Relaxed structures from a DFT study of interstitial H in amorphous In-Ga-Zn oxide (In:Ga:Zn = 1:3:2)

They can include metastable forms and reference structures, such as a clean host or a free molecule. Learned potentials proposed many of the starting structures, and made any amorphous part.

A periodic cell (Ga36HIn12O96Zn24, charge +1), relaxed in HSE06:
169
Lattice="12.7676 0 0 0 12.7676 0 0 0 12.7676" pbc="T T T"
In 3.062 2.357 0.025
Ga 2.487 5.869 0.032
O 8.802 6.373 0.212
O 3.339 0.208 0.265
O 11.305 0.331 0.35
O 3.613 4.402 0.36
Ga 8.895 3.918 0.52
O 5.634 6.435 0.524
Ga 7.249 7.383 0.466
In 12.409 4.345 0.632
O 4.252 9.257 0.665
O 7.272 9.327 0.8
O 0.49 8.425 0.924
Zn 9.449 0.259 1.003
Ga 8.884 10.178 1.038
O 6.056 1.215 1.079
Ga 2.367 9.157 1.07
Ga 12.509 1.372 1.24
O 8.841 2.058 1.247
Ga 11.764 9.451 1.155
O 11.601 6.287 1.321
O 10.048 8.781 1.333
Ga 5.038 12.533 1.32
O 6.775 3.969 1.394
O 2.585 7.275 1.429
O 1.29 5.178 1.706
Zn 2.383 12.203 1.724
Zn 5.65 9.629 1.871
Ga 7.176 2.269 1.994
Ga 0.571 6.908 2.043
Zn 4.405 6.991 2.006
O 2.643 2.541 2.119
O 11.908 2.886 2.122
In 9.617 6.64 2.217
O 0.781 0.343 2.328
O 9.414 4.484 2.298
O 7.488 7.027 2.434
O 2.139 10.411 2.408
O 9.138 11.459 2.389
Ga 2.725 4.3 2.56
Zn 6.385 5.255 2.719
O 6.256 11.314 2.658
O 11.895 10.225 2.809
O 4.061 12.536 2.88
O 4.256 5.283 3.066
Ga 10.575 3.44 3.267
O 5.235 8.344 3.288
H 5.601 11.668 3.276
Zn 1.951 1.605 3.684
In 0.746 11.273 3.709
O 7.072 2.049 3.819
O 0.271 7.577 3.777
Zn 10.467 11.33 3.8
Zn 11.36 8.547 3.948
Zn 7.781 10.985 3.868
Ga 6.841 7.663 4.132
O 10.107 1.923 4.245
O 1.886 4.638 4.239
O 9.988 7.193 4.159
O 11.424 4.443 4.594
O 6.613 5.824 4.565
O 7.821 9.179 4.571
Ga 3.881 12.178 4.739
O 2.076 12.625 4.703
Ga 8.449 1.42 4.849
Zn 5.411 1.844 4.814
Zn 3.442 5.772 4.78
O 2.948 7.634 4.803
O 11.929 12.209 4.779
Ga 4.336 8.784 4.882
O 8.674 12.305 4.982
O 3.548 2.281 5.055
Ga 0.398 4.034 5.051
O 0.624 2.18 5.181
Ga 1.259 8.14 5.233
O 10.685 9.881 5.202
O 3.681 10.396 5.276
O 5.532 12.728 5.41
Zn 10.053 5.698 5.452
O 0.975 9.995 5.55
In 11.564 1.261 5.644
O 5.713 8.04 5.828
O 8.683 4.343 5.935
Ga 6.923 4.775 6.019
In 9.2 8.773 6.075
O 5.757 3.293 6.317
Zn 2.139 1.125 6.453
Ga 3.827 3.377 6.543
O 3.406 5.181 6.642
In 11.926 10.966 6.581
O 8.396 1.587 6.695
Ga 2.316 10.914 6.668
O 0.479 4.6 6.841
O 9.825 7.047 6.895
O 1.037 7.398 6.899
Ga 8.785 12.232 6.864
O 3.418 12.395 6.896
O 10.597 12.592 7.179
Ga 5.26 12.332 7.311
O 11.29 2.352 7.376
Zn 9.349 3.304 7.441
Ga 1.81 5.797 7.383
O 0.863 12.166 7.404
Ga 5.812 7.43 7.525
O 8.873 10.328 7.479
O 6.455 5.705 7.572
Zn 6.743 2.033 7.672
O 7.176 12.168 7.725
O 2.826 2.473 7.785
Ga 12.137 3.825 8.05
O 11.773 9.538 8.01
O 5.262 10.521 7.955
O 2.379 9.855 8.187
O 5.316 1.076 8.438
O 10.502 4.647 8.415
O 7.073 8.463 8.416
Zn 0.719 8.735 8.378
Ga 7.11 10.375 8.358
O 4.309 7.63 8.543
Zn 10.886 0.933 8.854
O 7.629 3.326 8.898
In 10.119 6.674 8.873
Ga 4.045 9.445 8.863
Zn 10.25 10.032 9.063
O 1.87 5.775 9.187
Ga 1.183 12.244 9.228
Ga 6.909 5.015 9.264
In 3.763 1.753 9.562
O 12.641 3.69 9.8
Zn 3.766 6.123 9.771
O 8.239 6.144 9.789
O 9.582 8.448 9.924
O 10.153 11.896 9.926
O 2.856 12.565 9.929
O 12.681 0.778 9.985
O 10.027 2.232 10.049
Ga 7.821 7.951 10.051
O 7.489 10.579 10.186
O 0.308 11.002 10.207
O 5.386 5.064 10.266
O 0.697 8.133 10.251
Zn 10.783 4.028 10.431
Ga 0.575 6.291 10.428
Ga 8.29 2.484 10.466
O 11.441 6.202 10.471
O 4.451 9.749 10.629
O 7.657 0.794 10.811
Ga 0.6 2.339 10.757
O 2.374 2.525 10.825
Ga 8.517 11.951 10.792
Ga 0.563 9.559 11.347
In 11.647 12.056 11.389
O 4.882 2.352 11.486
O 3.243 6.856 11.462
O 6.668 8.074 11.453
In 3.517 11.39 11.54
Zn 6.329 10.086 11.688
O 7.762 3.674 11.769
Zn 6.096 0.934 11.878
Zn 4.618 8.051 11.887
O 0.875 5.433 11.99
Zn 10.562 6.377 12.191
O 11.796 10.151 12.247
In 5.63 4.384 12.276
O 1.991 10.2 12.303
O 10.536 4.245 12.362
O 5.515 11.753 12.398
O 8.971 11.539 12.532
O 0.495 2.427 12.635

A periodic cell (Ga36HIn12O96Zn24, charge -1), relaxed in r2SCAN:
169
Lattice="12.7676 0 0 0 12.7676 0 0 0 12.7676" pbc="T T T"
In 2.952 2.384 0.016
Ga 2.463 5.881 0.042
O 11.44 0.475 0.133
O 8.747 6.273 0.191
O 3.564 4.413 0.364
Ga 7.193 7.333 0.424
Ga 8.89 4.039 0.481
In 12.389 4.36 0.605
O 5.687 6.26 0.628
O 7.174 9.311 0.681
O 4.289 9.013 0.752
O 0.477 8.46 0.931
Zn 9.697 0.379 1.073
O 10.047 8.696 1.083
Ga 2.373 9.137 1.091
Ga 11.729 9.475 1.057
Ga 8.805 10.093 1.093
O 6.572 0.831 1.202
Ga 12.59 1.392 1.213
O 8.976 2.209 1.178
O 11.567 6.31 1.292
O 6.701 3.853 1.414
O 2.512 7.245 1.455
Zn 2.441 12.263 1.587
O 1.223 5.172 1.739
Ga 5.434 12.304 1.681
Zn 4.377 7.031 1.937
Zn 5.681 9.54 1.948
Ga 7.342 2.245 2.015
Ga 0.522 6.923 2.04
O 2.574 2.588 2.135
O 11.909 2.885 2.092
In 9.605 6.683 2.22
O 9.411 4.541 2.318
O 0.814 0.358 2.351
O 7.511 7.125 2.416
O 2.24 10.484 2.369
H 10.302 0.14 2.572
Ga 2.686 4.335 2.598
Zn 6.302 5.258 2.625
O 4.008 0.129 2.668
O 11.833 10.277 2.71
O 8.802 10.743 2.749
O 4.235 5.314 3.06
O 5.805 11.105 3.066
Ga 10.575 3.449 3.244
O 5.233 8.234 3.328
In 0.734 11.314 3.628
Zn 10.349 11.51 3.642
Zn 2.058 1.529 3.666
O 7.117 2.064 3.845
O 0.15 7.608 3.751
Zn 11.278 8.677 3.886
Zn 7.476 10.898 4.111
O 9.938 7.271 4.179
Ga 6.83 7.585 4.171
O 1.899 4.725 4.285
Ga 4.158 11.971 4.309
O 10.123 2.03 4.363
O 11.461 4.491 4.545
O 6.688 5.743 4.491
O 2.847 7.679 4.639
O 11.931 12.209 4.747
O 2.29 12.49 4.686
Zn 5.421 1.856 4.798
Zn 3.491 5.862 4.778
Ga 8.479 1.408 4.879
Ga 4.299 8.735 4.876
O 7.571 9.092 4.927
O 3.579 2.375 5.028
Ga 0.419 4.028 5.031
O 8.609 12.296 5.012
O 0.705 2.172 5.146
Ga 1.186 8.154 5.176
O 10.622 9.941 5.187
O 3.804 10.405 5.273
Zn 10.101 5.73 5.424
O 5.464 12.759 5.409
O 0.969 10.012 5.455
In 11.645 1.253 5.65
O 5.456 7.729 5.852
O 8.732 4.403 5.978
Ga 6.96 4.798 6.023
In 9.216 8.775 6.124
Zn 2.369 1.17 6.344
O 5.796 3.317 6.309
Ga 3.881 3.479 6.522
Ga 2.346 11.038 6.48
In 11.908 10.955 6.532
O 3.445 5.28 6.643
O 8.42 1.612 6.731
O 0.479 4.615 6.83
O 9.927 7.046 6.907
O 1.031 7.424 6.861
Ga 8.79 12.231 6.89
O 3.362 12.444 7.136
O 10.6 12.605 7.196
O 0.808 12.177 7.28
Ga 5.212 12.352 7.297
O 11.32 2.374 7.372
Zn 9.369 3.302 7.442
Ga 1.808 5.827 7.353
O 6.47 5.697 7.604
Ga 5.763 7.413 7.588
O 8.887 10.348 7.56
Zn 6.765 2.034 7.666
O 2.881 2.563 7.744
O 7.157 12.184 7.719
O 5.277 10.528 7.947
O 11.766 9.555 8.028
O 2.385 9.904 8.039
Ga 12.149 3.852 8.059
Zn 0.751 8.8 8.311
O 7.062 8.48 8.41
Ga 7.112 10.414 8.418
O 5.358 1.102 8.457
O 10.49 4.633 8.467
O 4.301 7.664 8.667
Zn 10.892 0.95 8.832
Ga 4.003 9.51 8.827
O 7.644 3.298 8.923
In 10.118 6.687 8.898
Zn 10.253 10.041 9.104
Ga 1.286 12.278 9.054
O 1.868 5.769 9.162
Ga 6.911 4.977 9.297
In 3.792 1.81 9.534
O 12.628 3.736 9.82
Zn 3.753 6.064 9.783
O 8.226 6.141 9.803
O 2.901 12.647 9.838
O -0.001 0.831 9.856
O 9.537 8.465 9.964
O 10.166 11.873 9.993
O 10.011 2.178 10.065
Ga 7.775 7.944 10.058
O 5.339 4.962 10.243
O 0.765 8.151 10.171
O 0.504 11.039 10.15
O 7.471 10.61 10.286
Zn 10.748 3.987 10.427
Ga 0.576 6.316 10.4
Ga 8.264 2.43 10.505
O 11.45 6.288 10.482
O 4.425 9.869 10.612
Ga 0.676 2.373 10.702
O 2.437 2.736 10.729
O 7.632 0.747 10.909
Ga 8.577 11.932 10.96
Ga 0.633 9.561 11.286
In 11.825 12.111 11.277
O 6.553 7.985 11.414
O 3.245 6.842 11.462
In 3.415 11.515 11.52
O 4.896 2.272 11.676
O 7.743 3.708 11.735
Zn 6.256 10.11 11.741
Zn 4.509 8.172 11.752
O 0.854 5.493 11.987
Zn 6.091 0.842 12.055
O 11.864 10.188 12.148
Zn 10.553 6.45 12.195
In 5.599 4.311 12.296
O 10.539 4.302 12.314
O 2.087 10.075 12.263
O 0.573 2.505 12.599
O 5.33 11.727 12.608
O 2.691 0.303 12.694
O 8.992 11.593 12.74

A periodic cell (Ga36HIn12O96Zn24, charge -1), relaxed in HSE06:
169
Lattice="12.7676 0 0 0 12.7676 0 0 0 12.7676" pbc="T T T"
In 2.997 2.372 0.003
Ga 2.445 5.915 0.031
O 11.44 0.507 0.098
O 8.774 6.338 0.19
O 3.515 4.449 0.397
Ga 7.207 7.344 0.437
Ga 8.948 3.98 0.493
In 12.409 4.365 0.597
O 5.69 6.283 0.611
O 7.185 9.314 0.717
O 4.286 9.028 0.753
O 0.474 8.469 0.939
Zn 9.71 0.357 1.096
Ga 2.373 9.148 1.09
Ga 11.733 9.485 1.091
Ga 8.804 10.122 1.104
Ga 12.594 1.397 1.188
O 8.99 2.193 1.23
O 10.046 8.742 1.182
O 6.669 0.761 1.263
O 11.567 6.321 1.275
O 6.69 3.845 1.466
O 2.511 7.262 1.452
Zn 2.451 12.289 1.584
O 1.208 5.196 1.729
Ga 5.463 12.29 1.699
Zn 4.377 7.024 1.935
Ga 7.341 2.242 2.04
Ga 0.511 6.932 2.038
Zn 5.672 9.523 1.964
O 2.581 2.586 2.096
O 11.914 2.89 2.066
In 9.606 6.681 2.206
O 0.811 0.362 2.328
O 9.435 4.541 2.295
O 7.502 7.088 2.432
O 2.23 10.5 2.355
Ga 2.707 4.341 2.513
H 10.465 0.184 2.558
O 4.029 0.121 2.657
Zn 6.323 5.257 2.669
O 11.857 10.288 2.734
O 8.784 10.926 2.691
O 4.237 5.317 3.044
O 5.794 11.085 3.083
Ga 10.586 3.439 3.229
O 5.228 8.22 3.346
Zn 2.04 1.556 3.627
In 0.748 11.328 3.627
Zn 10.382 11.531 3.619
O 0.17 7.618 3.752
O 7.123 2.082 3.871
Zn 11.284 8.667 3.893
Zn 7.495 10.916 4.096
O 1.895 4.684 4.225
O 9.962 7.245 4.154
Ga 6.832 7.59 4.183
Ga 4.15 11.967 4.299
O 10.114 2.039 4.367
O 11.457 4.479 4.535
O 6.666 5.76 4.539
Zn 3.428 5.844 4.734
O 2.861 7.682 4.698
O 2.292 12.511 4.655
Zn 5.423 1.853 4.794
O 11.953 12.217 4.759
Ga 8.476 1.422 4.905
Ga 4.311 8.739 4.895
O 7.642 9.092 4.86
O 3.584 2.374 4.987
Ga 0.419 4.029 5.005
O 8.602 12.317 5.03
O 0.68 2.173 5.109
Ga 1.191 8.167 5.184
O 10.62 9.945 5.176
O 3.786 10.408 5.27
Zn 10.084 5.727 5.422
O 5.452 12.754 5.4
O 0.979 10.02 5.452
In 11.633 1.26 5.632
O 5.524 7.824 5.881
O 8.708 4.416 6.014
Ga 6.938 4.803 6.058
In 9.226 8.791 6.125
Zn 2.345 1.139 6.256
O 5.767 3.322 6.328
Ga 3.848 3.478 6.468
Ga 2.348 11.02 6.507
In 11.903 10.961 6.513
O 3.413 5.268 6.611
O 8.405 1.624 6.753
O 0.48 4.612 6.807
O 9.901 7.06 6.906
O 1.015 7.423 6.86
Ga 8.784 12.229 6.894
O 3.361 12.449 7.122
O 10.591 12.599 7.189
Ga 1.795 5.829 7.344
O 0.807 12.137 7.284
Ga 5.217 12.331 7.269
O 11.337 2.357 7.358
Zn 9.372 3.299 7.456
O 2.799 2.547 7.644
O 6.435 5.702 7.632
Ga 5.769 7.431 7.606
O 8.869 10.346 7.553
Zn 6.742 2.057 7.689
O 7.149 12.179 7.716
Ga 12.167 3.832 8.039
O 11.752 9.561 7.991
O 5.271 10.528 7.955
O 2.383 9.892 8.056
Zn 0.727 8.799 8.316
O 5.332 1.082 8.441
O 10.521 4.63 8.442
O 7.051 8.491 8.446
Ga 7.104 10.419 8.432
O 4.301 7.673 8.669
Zn 10.901 0.946 8.828
Ga 4.003 9.514 8.847
In 10.1 6.665 8.883
O 7.602 3.31 8.958
Zn 10.248 10.038 9.087
Ga 1.215 12.2 9.068
O 1.861 5.772 9.152
In 3.632 1.655 9.33
Ga 6.882 4.989 9.326
O 12.657 3.681 9.794
Zn 3.752 6.074 9.797
O 8.219 6.142 9.795
O 2.85 12.53 9.815
O 12.763 0.795 9.871
O 9.548 8.45 9.943
O 9.991 2.204 10.02
O 10.153 11.876 9.988
Ga 7.788 7.943 10.07
O 0.409 10.987 10.147
O 0.719 8.147 10.178
O 5.346 4.997 10.31
O 7.47 10.632 10.289
Zn 10.787 3.978 10.413
Ga 0.568 6.316 10.386
Ga 8.263 2.449 10.519
O 11.443 6.252 10.452
O 4.435 9.872 10.624
Ga 0.701 2.334 10.702
O 2.489 2.607 10.688
O 7.635 0.768 10.93
Ga 8.571 11.952 10.956
Ga 0.609 9.545 11.31
In 11.782 12.086 11.292
O 6.58 8.018 11.432
O 3.225 6.874 11.456
In 3.428 11.496 11.542
O 7.783 3.704 11.781
Zn 4.529 8.161 11.768
Zn 6.268 10.12 11.753
O 4.959 2.334 11.934
O 0.849 5.5 11.972
Zn 6.129 0.87 12.125
Zn 10.565 6.424 12.182
O 2.081 10.063 12.249
O 11.857 10.187 12.185
O 10.567 4.289 12.311
In 5.605 4.328 12.364
O 0.599 2.512 12.582
O 5.34 11.737 12.625
O 2.697 0.289 12.67
O 9.025 11.588 12.715

A periodic cell (Ga36HIn12O96Zn24, charge -1), relaxed in r2SCAN:
169
Lattice="12.7676 0 0 0 12.7676 0 0 0 12.7676" pbc="T T T"
Ga 2.494 5.855 0.001
O 8.809 6.31 0.182
O 11.407 0.318 0.317
O 3.616 4.397 0.325
Ga 8.841 4.055 0.498
O 5.717 6.312 0.535
Ga 7.251 7.379 0.473
In 12.404 4.333 0.617
Zn 9.53 0.404 0.774
O 4.324 9.139 0.76
O 7.232 9.334 0.81
O 0.504 8.503 0.995
Ga 8.838 10.179 0.97
O 6.039 1.233 1.058
Ga 2.421 9.185 1.105
Ga 11.756 9.505 1.142
Ga 12.644 1.347 1.216
O 8.895 2.112 1.208
O 11.62 6.327 1.269
O 10.03 8.826 1.295
O 6.889 3.986 1.363
O 2.552 7.253 1.386
Ga 5.782 12.257 1.65
O 1.267 5.158 1.715
Zn 2.67 12.307 1.702
Ga 7.208 2.262 1.942
Zn 4.407 6.997 1.877
Ga 0.603 6.926 2.03
Zn 5.665 9.744 2.042
O 2.611 2.556 2.101
O 11.946 2.834 2.102
In 9.677 6.652 2.222
O 0.885 0.33 2.34
O 9.492 4.498 2.298
O 9.132 11.567 2.322
O 7.601 7.039 2.406
O 2.284 10.491 2.425
H 8.205 11.824 2.545
Ga 2.722 4.299 2.578
Zn 6.351 5.301 2.632
O 11.823 10.304 2.793
O 4.28 12.716 2.761
O 4.273 5.261 3.017
Ga 10.6 3.381 3.237
O 5.301 8.077 3.188
Zn 2.079 1.527 3.648
In 0.762 11.332 3.646
O 7.078 1.963 3.779
O 0.291 7.59 3.766
O 5.393 10.457 3.88
Zn 10.32 11.325 3.903
Zn 11.413 8.592 3.953
Ga 6.876 7.636 4.113
O 10.123 1.861 4.228
O 10.061 7.199 4.179
O 1.929 4.716 4.261
Ga 4.092 11.82 4.412
O 6.689 5.785 4.501
O 11.462 4.371 4.587
O 3.005 7.773 4.615
O 7.82 9.17 4.641
Zn 5.367 1.705 4.688
Zn 3.514 5.931 4.692
Ga 4.452 8.936 4.734
Zn 7.02 11.026 4.676
O 11.897 12.209 4.743
O 2.293 12.547 4.659
Ga 8.458 1.382 4.831
O 3.604 2.363 4.993
Ga 0.461 4.019 5.03
O 8.569 12.212 4.977
O 0.731 2.16 5.166
Ga 1.345 8.223 5.173
O 10.656 9.871 5.208
Zn 10.114 5.666 5.418
O 0.896 10.027 5.49
O 3.568 10.355 5.525
O 5.503 12.649 5.472
In 11.652 1.258 5.638
O 5.683 8.007 5.78
O 8.746 4.314 5.907
Ga 6.984 4.775 5.971
In 9.203 8.719 6.098
Zn 2.383 1.217 6.321
O 5.832 3.293 6.253
Ga 3.937 3.506 6.454
O 3.49 5.308 6.563
In 11.914 10.925 6.568
O 8.417 1.558 6.678
Ga 2.273 11.041 6.652
O 0.501 4.635 6.818
O 1.133 7.455 6.845
O 9.857 6.984 6.891
Ga 8.798 12.238 6.901
O 3.311 12.51 7.183
O 10.601 12.592 7.166
Ga 1.863 5.834 7.321
O 11.32 2.365 7.357
Zn 9.369 3.286 7.434
O 0.756 12.149 7.356
Ga 5.158 12.354 7.361
O 6.482 5.722 7.517
Ga 5.768 7.44 7.48
O 8.878 10.315 7.5
Zn 6.742 2.038 7.607
O 2.932 2.629 7.704
O 7.162 12.148 7.705
Ga 12.158 3.856 8.031
O 11.737 9.469 8.01
O 5.241 10.537 7.969
O 2.306 9.965 8.231
Zn 0.733 8.75 8.344
O 10.497 4.631 8.429
O 7.051 8.457 8.398
Ga 7.088 10.372 8.368
O 5.378 1.097 8.475
O 4.274 7.66 8.524
Zn 10.916 0.934 8.828
O 7.654 3.323 8.845
Ga 3.979 9.483 8.844
In 10.12 6.68 8.887
O 1.887 5.778 9.136
Zn 10.243 10.02 9.074
Ga 1.242 12.232 9.142
Ga 6.917 5.014 9.21
In 3.767 1.831 9.501
Zn 3.776 6.124 9.734
O 12.629 3.709 9.79
O 8.225 6.151 9.781
O 12.703 0.791 9.923
O 10.159 11.889 9.902
O 2.853 12.658 9.883
O 10.009 2.19 10.034
O 9.552 8.454 9.951
Ga 7.78 7.956 10.054
O 5.373 5.049 10.181
O 0.727 8.124 10.214
O 7.468 10.57 10.203
O 0.381 11.004 10.184
Ga 8.259 2.47 10.443
Zn 10.766 3.988 10.422
Ga 0.59 6.28 10.386
O 11.457 6.223 10.457
O 4.401 9.793 10.616
Ga 0.644 2.344 10.709
O 2.393 2.707 10.729
Ga 8.509 11.958 10.76
O 7.633 0.791 10.851
Ga 0.61 9.545 11.327
In 11.719 12.06 11.331
O 3.285 6.84 11.44
O 4.892 2.375 11.45
O 6.628 8.086 11.461
In 3.454 11.5 11.534
O 7.758 3.718 11.697
Zn 6.252 10.133 11.714
Zn 4.549 8.156 11.834
Zn 5.991 0.878 11.886
O 0.873 5.451 11.969
In 5.633 4.366 12.217
Zn 10.584 6.381 12.169
O 11.814 10.137 12.198
O 10.532 4.253 12.334
O 2.063 10.103 12.275
O 5.424 11.799 12.373
O 9.013 11.567 12.504
O 0.513 2.458 12.589
In 3.044 2.354 12.741
O 2.776 0.291 12.755

A periodic cell (Ga36HIn12O96Zn24, charge -1), relaxed in HSE06:
169
Lattice="12.7676 0 0 0 12.7676 0 0 0 12.7676" pbc="T T T"
O 8.815 6.331 0.184
O 11.42 0.326 0.301
O 3.613 4.394 0.302
Ga 8.848 4.035 0.499
O 5.731 6.298 0.549
Ga 7.253 7.378 0.474
In 12.403 4.336 0.611
Zn 9.549 0.401 0.776
O 4.32 9.106 0.783
O 7.243 9.326 0.807
O 0.499 8.507 0.995
Ga 8.837 10.181 0.975
O 6.051 1.225 1.072
Ga 2.414 9.184 1.11
Ga 11.763 9.519 1.149
Ga 12.65 1.355 1.208
O 8.892 2.107 1.206
O 11.619 6.323 1.267
O 10.043 8.846 1.301
O 6.892 3.978 1.363
O 2.534 7.25 1.377
O 1.262 5.159 1.698
Zn 2.671 12.319 1.709
Ga 5.799 12.258 1.672
Ga 7.212 2.263 1.946
Zn 4.398 7.019 1.867
Ga 0.598 6.927 2.022
Zn 5.675 9.728 2.048
O 2.618 2.562 2.089
O 11.939 2.838 2.085
In 9.673 6.642 2.214
O 0.88 0.341 2.34
O 9.5 4.493 2.287
O 9.143 11.567 2.324
O 7.607 7.04 2.409
O 2.262 10.499 2.412
H 8.224 11.824 2.544
Ga 2.713 4.303 2.564
Zn 6.337 5.313 2.612
O 11.839 10.313 2.8
O 4.286 12.704 2.767
O 4.254 5.269 3.001
Ga 10.606 3.382 3.232
O 5.305 8.068 3.202
Zn 2.07 1.541 3.648
In 0.769 11.344 3.651
O 7.081 1.959 3.779
O 0.3 7.599 3.757
O 5.393 10.446 3.895
Zn 10.34 11.321 3.9
Zn 11.414 8.586 3.951
Ga 6.876 7.621 4.117
O 10.118 1.868 4.232
O 1.909 4.709 4.241
O 10.074 7.186 4.157
Ga 4.096 11.816 4.418
O 6.686 5.777 4.497
O 11.459 4.366 4.583
O 3.005 7.778 4.626
Zn 5.361 1.703 4.687
Zn 3.486 5.929 4.678
Ga 4.457 8.932 4.745
O 7.827 9.139 4.666
Zn 7.037 10.997 4.658
O 2.297 12.552 4.652
Ga 8.456 1.374 4.828
O 11.906 12.218 4.751
O 3.598 2.367 5
Ga 0.454 4.018 5.03
O 8.566 12.21 4.976
O 0.712 2.164 5.159
Ga 1.345 8.23 5.169
O 10.665 9.87 5.212
Zn 10.11 5.675 5.421
O 0.898 10.033 5.486
O 3.56 10.352 5.519
O 5.487 12.658 5.479
In 11.644 1.265 5.63
O 5.68 8.001 5.789
O 8.735 4.338 5.931
Ga 6.973 4.781 5.973
In 9.221 8.732 6.109
Zn 2.403 1.204 6.316
O 5.822 3.302 6.256
Ga 3.931 3.505 6.459
O 3.459 5.295 6.551
In 11.921 10.938 6.563
O 8.408 1.557 6.669
Ga 2.277 11.03 6.658
O 0.495 4.628 6.817
O 1.123 7.455 6.835
O 9.882 7.009 6.896
Ga 8.796 12.236 6.894
O 3.312 12.495 7.188
O 10.595 12.591 7.162
O 11.317 2.362 7.346
Ga 1.846 5.836 7.318
Zn 9.362 3.286 7.437
O 0.765 12.135 7.366
Ga 5.158 12.349 7.361
O 6.468 5.725 7.521
Ga 5.772 7.447 7.488
O 8.874 10.315 7.498
Zn 6.733 2.043 7.605
O 2.952 2.612 7.711
O 7.164 12.141 7.694
Ga 12.15 3.85 8.026
O 11.748 9.507 8.01
O 5.246 10.538 7.978
O 2.316 9.95 8.228
Zn 0.729 8.753 8.343
O 10.5 4.632 8.422
O 7.046 8.465 8.408
Ga 7.09 10.378 8.375
O 5.376 1.087 8.476
O 4.287 7.666 8.537
Zn 10.922 0.936 8.827
Ga 3.987 9.485 8.85
O 7.635 3.323 8.851
In 10.101 6.665 8.885
O 1.871 5.793 9.131
Zn 10.24 10.016 9.071
Ga 1.246 12.23 9.146
Ga 6.903 5.012 9.209
In 3.77 1.811 9.502
Zn 3.769 6.125 9.737
O 12.627 3.686 9.778
O 8.21 6.152 9.767
O 12.706 0.787 9.927
O 9.544 8.441 9.934
O 10.167 11.888 9.922
O 2.858 12.649 9.886
O 9.991 2.202 10.009
Ga 7.774 7.954 10.055
O 5.373 5.046 10.192
O 0.709 8.134 10.221
O 7.477 10.583 10.203
O 0.401 11.015 10.205
Ga 8.249 2.472 10.443
Zn 10.773 3.98 10.42
O 11.45 6.222 10.443
Ga 0.581 6.294 10.386
O 4.399 9.804 10.62
Ga 0.648 2.339 10.708
O 2.398 2.675 10.729
Ga 8.517 11.964 10.77
O 7.64 0.793 10.862
Ga 0.62 9.552 11.337
In 11.731 12.06 11.329
O 3.286 6.838 11.444
O 4.894 2.372 11.459
O 6.628 8.09 11.463
In 3.453 11.507 11.541
O 7.761 3.715 11.703
Zn 6.257 10.143 11.71
Zn 4.535 8.171 11.829
Zn 5.997 0.874 11.904
O 0.866 5.46 11.963
In 5.633 4.365 12.218
Zn 10.589 6.376 12.171
O 11.836 10.157 12.211
O 10.534 4.255 12.332
O 2.084 10.091 12.272
O 5.411 11.796 12.374
O 9.006 11.567 12.512
O 0.505 2.467 12.581
In 3.056 2.352 12.735
O 2.778 0.296 12.756
Ga 2.487 5.852 12.762
